Relaxed point defects in Ba2LiOsO6 (Fm-3m)

Each is one defect in a periodic cell, named by the atoms that it adds and removes. Nearby atoms may have rearranged, and its site needn't be the most stable one. Unless it was free, the lattice is the bulk crystal's, which may come from another functional.

One O vacancy (Ba16Li8O47Os8, net moment 10 μB), relaxed in r2SCAN+U:
79
Lattice="-8.0961 -0.0143 8.0961 0.0143 8.0961 8.0961 -8.0961 8.0961 -0.0143" pbc="T T T"
O -4.028 4.04 1.85
O -8.16 8.072 1.92
Ba -2.03 2.071 2.104
Ba -6.021 6.009 2.089
Os -8.091 4.039 4.04
O -6.178 4.04 4.04
Li -3.963 4.042 4.042
O -1.935 4.045 4.044
O -4.022 6.184 4.034
O -5.888 8.09 4.025
Li -8.09 8.159 3.999
O -4.026 1.901 4.051
O -8.088 5.892 4.06
Os -12.133 8.089 4.05
O -10.279 8.085 4.09
O -8.079 10.239 4.055
O -8.088 3.999 5.946
O -4.027 8.088 5.921
O -8.076 12.166 5.933
Ba -6.019 2.075 5.993
Ba -2.025 6.018 5.984
O -12.193 8.085 5.976
Ba -6.065 10.139 6.044
Ba -10.101 6.046 6.091
Ba -6.046 6.059 6.079
Ba -10.074 10.147 6.051
O -4.021 4.044 6.235
O -8.062 8.076 6.182
O -7.595 1.655 8.105
Os -12.13 4.021 8.088
O -10.212 3.998 8.092
O -5.925 4.067 8.095
Li -8.038 4.181 8.11
O -12.141 5.939 8.087
O -4.021 5.952 8.094
O -8.067 6.183 8.09
Li -11.869 8.088 8.084
O -9.919 8.086 8.087
Os -8.052 8.088 8.087
O -6.2 8.09 8.087
Li -4.089 8.091 8.09
O -1.973 8.093 8.092
Os -0.181 8.091 8.094
O -8.062 9.993 8.083
O -12.133 10.228 8.08
O -4.015 10.229 8.085
Li -8.033 11.995 8.072
Os -12.122 12.146 8.079
O -5.918 12.112 8.085
O -10.204 12.17 8.077
O -7.588 14.51 8.071
O -12.112 12.134 9.938
O -8.059 8.099 9.991
Ba -10.075 6.023 10.117
Ba -6.064 6.041 10.135
Ba -10.093 10.127 10.082
Ba -6.038 10.116 10.098
O -8.077 4.008 10.238
O -12.185 8.082 10.192
Ba -14.123 10.176 10.208
O -8.075 12.174 10.229
Ba -10.141 14.126 10.164
O -4.02 8.092 10.26
O -8.078 5.935 12.116
Os -12.126 8.078 12.117
O -10.273 8.082 12.078
O -12.095 9.987 12.134
O -8.074 10.282 12.115
Os -16.175 12.128 12.127
O -14.215 12.129 12.128
Li -12.157 12.132 12.13
O -9.982 12.134 12.135
O -12.091 14.275 12.129
Li -8.084 8.015 12.175
O -5.881 8.091 12.155
Ba -14.119 14.083 14.048
Ba -10.141 10.138 14.102
O -8.148 8.096 14.253
O -12.107 12.129 14.325
